Relaxed structures: Pm-3m Ca3PN(110) on P4mm BaTiO3(110)

3 cells of Ca3PN(110) on 4 of BaTiO3(110), with [1-11] along [001]; the film is strained by −0.7% and −2.3% in the plane and +0.8% along its normal. The learned potential PET-MAD placed the film on the substrate, for up to three pairs of terminations. DFT then relaxed up to 6 Å on each side of the interface, with the rest of the substrate held and the rest of the film rigid, and the same atoms of each slab alone.

The interface (28 Ba, 63 Ca, 21 N, 84 O, 21 P and 28 Ti atoms), relaxed in r2SCAN+rVV10:
245
Lattice="8.0758 0 0 0 11.2463 0 0 0 57.6" pbc="T T F"
O 1.973 1.396 7.208
O 6.011 1.396 7.208
O 1.973 7.019 7.208
O 6.011 7.019 7.208
Ba 4.036 5.618 8.229
Ba 8.074 5.618 8.229
Ba 4.036 11.241 8.229
Ba 8.074 11.241 8.229
O 3.964 2.929 8.391
O 8.002 2.929 8.391
O 3.964 8.552 8.391
O 8.002 8.552 8.391
Ti 2.059 2.592 8.472
Ti 6.097 2.592 8.472
Ti 2.059 8.215 8.472
Ti 6.097 8.215 8.472
O 1.956 4.353 9.714
O 5.994 4.353 9.714
O 1.956 9.976 9.714
O 5.994 9.976 9.714
O 1.985 1.456 9.878
O 6.023 1.456 9.878
O 1.985 7.079 9.878
O 6.023 7.079 9.878
Ba 0.016 2.79 11.228
Ba 4.054 2.79 11.228
Ti 2.103 5.542 11.184
Ti 6.141 5.542 11.184
O 3.947 5.612 11.182
O 7.985 5.612 11.182
Ba 0.016 8.413 11.228
Ba 4.054 8.413 11.228
Ti 2.103 11.165 11.184
O 3.947 11.236 11.182
Ti 6.141 11.165 11.184
O 7.985 11.236 11.182
O 1.974 1.406 12.61
O 6.012 1.406 12.61
O 1.974 4.217 12.61
O 6.012 4.217 12.61
O 1.974 7.029 12.61
O 6.012 7.029 12.61
O 1.974 9.841 12.61
O 6.012 9.841 12.61
Ba 0.013 0 14.016
Ba 4.051 0 14.016
Ti 2.087 2.812 14.016
O 3.953 2.812 14.016
Ti 6.125 2.812 14.016
O 7.991 2.812 14.016
Ba 0.013 5.623 14.016
Ba 4.051 5.623 14.016
Ti 2.087 8.435 14.016
O 3.953 8.435 14.016
Ti 6.125 8.435 14.016
O 7.991 8.435 14.016
O 1.974 1.406 15.422
O 6.012 1.406 15.422
O 1.974 4.217 15.422
O 6.012 4.217 15.422
O 1.974 7.029 15.422
O 6.012 7.029 15.422
O 1.974 9.841 15.422
O 6.012 9.841 15.422
Ti 2.087 0 16.827
O 3.953 0 16.827
Ti 6.125 0 16.827
O 7.991 0 16.827
Ba 0.013 2.812 16.827
Ba 4.051 2.812 16.827
Ti 2.087 5.623 16.827
O 3.953 5.623 16.827
Ti 6.125 5.623 16.827
O 7.991 5.623 16.827
Ba 0.013 8.435 16.827
Ba 4.051 8.435 16.827
O 1.974 1.406 18.233
O 6.012 1.406 18.233
O 1.974 4.217 18.233
O 6.012 4.217 18.233
O 1.974 7.029 18.233
O 6.012 7.029 18.233
O 1.974 9.841 18.233
O 6.012 9.841 18.233
Ba 0.013 0 19.639
Ba 4.051 0 19.639
Ti 2.087 2.812 19.639
O 3.953 2.812 19.639
Ti 6.125 2.812 19.639
O 7.991 2.812 19.639
Ba 0.013 5.623 19.639
Ba 4.051 5.623 19.639
Ti 2.087 8.435 19.639
O 3.953 8.435 19.639
Ti 6.125 8.435 19.639
O 7.991 8.435 19.639
O 1.964 1.408 21.071
O 5.998 1.426 21.076
O 1.99 4.221 21.119
O 6.023 4.228 21.104
O 1.973 7.04 21.085
O 6.018 7.038 21.067
O 1.973 9.85 21.117
O 6.019 9.854 21.103
Ti 2.069 0.014 22.422
Ba 8.062 2.832 22.441
Ti 2.05 5.594 22.43
Ti 6.107 5.598 22.417
Ba 4.033 8.463 22.401
Ba 8.063 8.475 22.438
O 3.93 0.031 22.504
O 7.986 0.04 22.512
Ba 4.037 2.839 22.455
O 8.018 5.65 22.5
O 3.971 5.674 22.507
Ti 6.113 11.22 22.451
O 2.001 1.522 23.825
O 6.035 7.107 23.823
O 6 1.505 23.862
O 1.912 7.104 23.903
O 5.948 9.981 23.944
O 2.031 4.381 24.013
O 6.047 4.377 23.991
O 1.909 9.984 24.038
Ti 1.928 2.701 25.219
Ti 6.047 2.698 25.227
Ba 4.025 5.678 25.229
Ti 5.989 8.304 25.168
Ti 2.052 8.39 25.151
O 3.927 8.565 25.239
Ba 4.038 0.011 25.341
O 0.023 2.965 25.293
Ba 8.004 5.699 25.294
Ba 0.028 0.083 25.385
O 7.813 8.712 25.436
O 4.152 3.041 25.485
O 2.189 1.526 26.495
O 6.134 1.501 26.58
O 5.92 7.123 26.555
O 1.796 7.47 26.691
Ca 4.187 2.282 27.842
Ca 7.248 8.989 27.937
Ca 1.783 5.852 28.3
Ca 5.397 5.724 28.627
Ca 2.507 8.909 28.623
Ca 7.296 1.452 28.697
N 0.642 10.525 28.892
N 5.892 3.432 29.068
P 4.856 10.711 29.196
N 3.49 6.883 29.294
P 2.003 3.289 29.52
P 7.702 7.001 29.764
Ca 2.229 0.521 30.389
Ca 7.572 4.228 30.678
Ca 4.896 8.069 30.767
Ca 4.682 2.853 30.958
Ca 7.792 9.828 30.966
Ca 2.347 6.184 31.189
Ca 4.862 10.881 32.345
N 3.42 1.425 32.468
Ca 1.886 3.136 32.547
N 6.152 8.934 32.549
N 0.734 5.118 32.61
Ca 7.43 6.977 32.612
P 7.431 1.406 32.694
P 4.777 5.195 32.834
P 2.112 8.885 32.76
Ca 2.065 0.458 34.234
Ca 4.757 2.333 34.234
Ca 7.449 4.207 34.234
Ca 2.065 6.082 34.234
Ca 4.757 7.956 34.234
Ca 7.449 9.83 34.234
Ca 7.449 1.395 35.909
P 2.065 3.27 35.909
N 6.103 3.27 35.909
Ca 4.757 5.144 35.909
N 3.411 7.019 35.909
P 7.449 7.019 35.909
Ca 2.065 8.893 35.909
N 0.719 10.767 35.909
P 4.757 10.767 35.909
Ca 2.065 0.458 37.583
Ca 4.757 2.333 37.583
Ca 7.449 4.207 37.583
Ca 2.065 6.082 37.583
Ca 4.757 7.956 37.583
Ca 7.449 9.83 37.583
N 3.411 1.395 39.257
P 7.449 1.395 39.257
Ca 2.065 3.27 39.257
N 0.719 5.144 39.257
P 4.757 5.144 39.257
Ca 7.449 7.019 39.257
P 2.065 8.893 39.257
N 6.103 8.893 39.257
Ca 4.757 10.767 39.257
Ca 2.065 0.458 40.931
Ca 4.757 2.333 40.931
Ca 7.449 4.207 40.931
Ca 2.065 6.082 40.931
Ca 4.757 7.956 40.931
Ca 7.449 9.83 40.931
Ca 7.449 1.395 42.605
P 2.065 3.27 42.605
N 6.103 3.27 42.605
Ca 4.757 5.144 42.605
N 3.411 7.019 42.605
P 7.449 7.019 42.605
Ca 2.065 8.893 42.605
N 0.719 10.767 42.605
P 4.757 10.767 42.605
Ca 2.065 0.458 44.28
Ca 4.757 2.333 44.28
Ca 7.449 4.207 44.28
Ca 2.065 6.082 44.28
Ca 4.757 7.956 44.28
Ca 7.449 9.83 44.28
P 7.486 1.429 45.853
Ca 2.018 3.235 45.95
P 4.794 5.177 45.853
Ca 7.401 6.984 45.95
P 2.102 8.926 45.853
Ca 4.71 10.732 45.95
N 3.425 1.405 45.956
N 0.733 5.154 45.956
N 6.117 8.903 45.956
Ca 4.972 2.482 47.39
Ca 2.28 6.231 47.39
Ca 7.664 9.98 47.39
Ca 2.215 0.548 47.803
Ca 7.599 4.296 47.803
Ca 4.907 8.045 47.803
P 2.131 3.304 49.036
P 7.515 7.053 49.036
P 4.823 10.801 49.036
N 5.973 3.175 49.379
N 3.281 6.923 49.379
N 0.589 10.672 49.379
Ca 7.699 1.569 49.519
Ca 5.007 5.318 49.519
Ca 2.315 9.066 49.519
Ca 4.352 2.034 50.408
Ca 1.66 5.783 50.408
Ca 7.043 9.531 50.408

The strained slab of Pm-3m Ca3PN(110) alone (63 Ca, 21 N and 21 P atoms), relaxed in r2SCAN+rVV10:
105
Lattice="8.0758 0 0 0 11.2463 0 0 0 35.84" pbc="T T F"
Ca 4.263 1.99 6.773
Ca 1.573 5.736 6.773
Ca 6.957 9.487 6.772
Ca 7.638 1.542 7.684
Ca 4.957 5.299 7.667
Ca 2.26 9.041 7.676
N 5.899 3.144 7.771
N 3.21 6.889 7.771
N 0.518 10.638 7.773
P 2.069 3.275 8.119
P 7.456 7.025 8.115
P 4.764 10.773 8.115
Ca 2.165 0.527 9.379
Ca 7.546 4.278 9.38
Ca 4.855 8.026 9.382
Ca 4.911 2.472 9.773
Ca 2.229 6.207 9.772
Ca 7.612 9.958 9.773
N 3.384 1.392 11.201
Ca 1.979 3.223 11.224
N 0.693 5.14 11.201
Ca 7.369 6.975 11.223
N 6.077 8.889 11.201
Ca 4.679 10.726 11.22
P 7.446 1.417 11.263
P 4.757 5.167 11.267
P 2.065 8.914 11.263
Ca 2.021 0.442 12.896
Ca 4.713 2.317 12.896
Ca 7.405 4.191 12.896
Ca 2.021 6.065 12.896
Ca 4.713 7.94 12.896
Ca 7.405 9.814 12.896
Ca 7.405 1.379 14.57
P 2.021 3.254 14.57
N 6.059 3.254 14.57
Ca 4.713 5.128 14.57
N 3.367 7.003 14.57
P 7.405 7.003 14.57
Ca 2.021 8.877 14.57
N 0.675 10.751 14.57
P 4.713 10.751 14.57
Ca 2.021 0.442 16.244
Ca 4.713 2.317 16.244
Ca 7.405 4.191 16.244
Ca 2.021 6.065 16.244
Ca 4.713 7.94 16.244
Ca 7.405 9.814 16.244
N 3.367 1.379 17.918
P 7.405 1.379 17.918
Ca 2.021 3.254 17.918
N 0.675 5.128 17.918
P 4.713 5.128 17.918
Ca 7.405 7.003 17.918
P 2.021 8.877 17.918
N 6.059 8.877 17.918
Ca 4.713 10.751 17.918
Ca 2.021 0.442 19.593
Ca 4.713 2.317 19.593
Ca 7.405 4.191 19.593
Ca 2.021 6.065 19.593
Ca 4.713 7.94 19.593
Ca 7.405 9.814 19.593
Ca 7.405 1.379 21.267
P 2.021 3.254 21.267
N 6.059 3.254 21.267
Ca 4.713 5.128 21.267
N 3.367 7.003 21.267
P 7.405 7.003 21.267
Ca 2.021 8.877 21.267
N 0.675 10.751 21.267
P 4.713 10.751 21.267
Ca 2.021 0.442 22.941
Ca 4.713 2.317 22.941
Ca 7.405 4.191 22.941
Ca 2.021 6.065 22.941
Ca 4.713 7.94 22.941
Ca 7.405 9.814 22.941
P 7.442 1.412 24.514
P 4.75 5.161 24.514
P 2.058 8.91 24.514
N 3.381 1.389 24.618
Ca 1.973 3.219 24.611
N 0.689 5.138 24.618
Ca 7.357 6.968 24.611
N 6.073 8.887 24.618
Ca 4.665 10.716 24.611
Ca 4.927 2.466 26.051
Ca 2.236 6.215 26.051
Ca 7.619 9.964 26.051
Ca 2.171 0.531 26.465
Ca 7.555 4.28 26.465
Ca 4.863 8.029 26.465
P 2.086 3.288 27.698
P 7.47 7.037 27.698
P 4.778 10.785 27.698
N 5.928 3.159 28.04
N 3.236 6.907 28.04
N 0.544 10.656 28.04
Ca 7.655 1.553 28.18
Ca 4.963 5.301 28.18
Ca 2.271 9.05 28.18
Ca 4.307 2.018 29.069
Ca 1.615 5.766 29.069
Ca 6.999 9.515 29.069
